Relaxed point defects in Sr11Sb10 (Immm)

Each is one defect in a periodic cell, named by the atoms that it adds and removes. Nearby atoms may have rearranged, and its site needn't be the most stable one. Unless it was free, the lattice is the bulk crystal's, which may come from another functional.

One Sr vacancy (Sb40Sr43), relaxed in r2SCAN:
83
Lattice="6.1629 6.3832 9.2368 0 0 18.4737 24.6517 0 18.4737" pbc="T T T"
Sb 0.11 0.053 2.401
Sr 3.166 0.25 3.572
Sb 6.182 0.011 4.705
Sr 0.118 0.021 6.301
Sr 4.15 0.038 7.399
Sb 6.323 2.032 9.237
Sr 4.15 0.038 11.075
Sr 0.118 0.021 12.173
Sb 9.774 2.615 12.591
Sr 6.28 3.196 12.661
Sb 6.182 0.011 13.769
Sr 3.166 0.25 14.902
Sr 12.306 3.206 15.047
Sb 3.714 3.832 14.961
Sb 8.825 3.743 15.182
Sb 15.9 3.675 15.195
Sb 0.11 0.053 16.073
Sr 6.199 2.253 16.431
Sr 18.507 2.069 16.593
Sr 14.417 6.378 16.635
Sb 4.705 0.201 18.474
Sb 20.534 0.249 18.474
Sr 10.143 2.076 18.474
Sr 14.372 2.066 18.474
Sb 12.292 4.422 18.474
Sb 7.693 4.574 18.474
Sb 17.06 4.558 18.474
Sb 4.931 4.866 18.474
Sb 19.814 4.93 18.474
Sr 14.417 6.378 20.312
Sr 18.507 2.069 20.354
Sr 6.199 2.253 20.516
Sr 18.402 6.367 21.354
Sb 8.825 3.743 21.765
Sb 15.9 3.675 21.752
Sr 21.625 0.122 21.912
Sr 12.306 3.206 21.9
Sb 21.064 3.714 21.878
Sb 3.714 3.832 21.986
Sr 24.801 3.268 22.087
Sb 18.507 0.014 23.083
Sr 18.46 3.137 24.113
Sr 15.38 6.332 24.107
Sr 6.28 3.196 24.286
Sr 21.554 6.332 24.291
Sb 9.774 2.615 24.356
Sb 14.89 2.667 24.354
Sb 22.115 2.738 24.43
Sb 27.303 2.75 24.513
Sb 18.384 6.251 25.523
Sr 12.264 4.232 25.661
Sr 24.731 4.409 25.841
Sb 18.45 1.513 27.711
Sb 23.369 1.503 27.711
Sb 13.559 1.579 27.711
Sb 10.787 1.923 27.711
Sb 26.112 1.884 27.711
Sr 16.208 4.027 27.711
Sr 20.55 4.088 27.711
Sr 28.669 4.195 27.711
Sr 8.192 4.65 27.711
Sb 13.808 6.309 27.711
Sb 22.772 6.287 27.711
Sr 24.731 4.409 29.58
Sr 12.264 4.232 29.76
Sb 18.384 6.251 29.898
Sb 27.303 2.75 30.908
Sb 22.115 2.738 30.991
Sb 14.89 2.667 31.067
Sr 21.554 6.332 31.13
Sr 18.46 3.137 31.308
Sr 15.38 6.332 31.314
Sb 18.507 0.014 32.338
Sr 24.801 3.268 33.334
Sr 21.625 0.122 33.509
Sb 21.064 3.714 33.543
Sr 18.402 6.367 34.067
Sr 22.465 6.337 34.899
Sr 26.9 6.372 34.908
Sr 23.217 1.953 36.947
Sb 24.753 4.923 36.947
Sr 22.465 6.337 38.995
Sr 26.9 6.372 38.987

One Sb vacancy (Sb39Sr44), relaxed in r2SCAN:
83
Lattice="6.1629 6.3832 9.2368 0 0 18.4737 24.6517 0 18.4737" pbc="T T T"
Sr 3.1 0.028 3.568
Sb 2.59 2.656 5.91
Sr 8.245 0.026 7.324
Sr 4.135 0.04 7.365
Sb 6.285 1.925 9.237
Sr 3.961 4.009 9.237
Sr 4.135 0.04 11.109
Sr 8.245 0.026 11.15
Sb 6.169 6.37 11.531
Sb 2.59 2.656 12.563
Sb 9.752 2.691 12.6
Sr 6.191 3.168 12.718
Sb 6.177 0.029 13.831
Sr 3.1 0.028 14.905
Sr 9.236 0.042 14.924
Sr 15.411 0.001 14.942
Sr 12.342 3.249 14.999
Sb 15.932 3.708 15.161
Sb 8.759 3.759 15.154
Sb 12.316 0.001 16.173
Sr 18.533 2.075 16.502
Sr 6.143 2.239 16.527
Sb 4.497 0.009 18.474
Sb 7.851 0.109 18.474
Sr 22.684 1.893 18.474
Sr 10.449 1.966 18.474
Sr 2.242 2.268 18.474
Sr 14.646 2.332 18.474
Sb 12.348 4.466 18.474
Sb 19.976 4.53 18.474
Sb 17.205 4.781 18.474
Sb 7.396 5.143 18.474
Sr 18.533 2.075 20.445
Sr 6.143 2.239 20.42
Sb 12.316 0.001 20.774
Sr 18.521 6.379 21.351
Sb 15.932 3.708 21.786
Sb 8.759 3.759 21.793
Sr 12.342 3.249 21.948
Sr 24.644 3.197 21.943
Sb 21.103 3.64 21.872
Sr 9.236 0.042 22.023
Sr 15.411 0.001 22.005
Sb 6.177 0.029 23.116
Sb 24.627 6.346 23.067
Sr 18.454 3.132 24.236
Sr 6.191 3.168 24.23
Sb 9.752 2.691 24.348
Sb 14.905 2.663 24.371
Sb 22.07 2.586 24.454
Sr 24.619 0.028 24.771
Sb 6.169 6.37 25.417
Sr 24.643 4.187 25.738
Sr 12.328 4.275 25.733
Sb 10.957 1.576 27.711
Sb 26.118 1.582 27.711
Sb 13.713 1.752 27.711
Sb 18.449 1.929 27.711
Sr 16.197 4.137 27.711
Sr 8.158 4.424 27.711
Sr 20.305 4.487 27.711
Sb 22.937 6.313 27.711
Sb 26.359 6.266 27.711
Sr 24.643 4.187 29.683
Sr 12.328 4.275 29.688
Sr 24.619 0.028 30.65
Sb 22.07 2.586 30.967
Sb 14.905 2.663 31.05
Sr 18.454 3.132 31.185
Sr 27.719 6.31 31.27
Sb 24.627 6.346 32.354
Sr 24.644 3.197 33.478
Sb 21.103 3.64 33.549
Sb 28.202 3.724 33.62
Sr 18.521 6.379 34.07
Sr 22.544 6.341 35.069
Sr 26.622 6.352 35.056
Sb 24.582 4.409 36.947
Sb 29.236 4.841 36.947
Sr 22.544 6.341 38.826
Sr 26.622 6.352 38.839
Sb 28.202 3.724 40.275
Sr 27.719 6.31 42.624
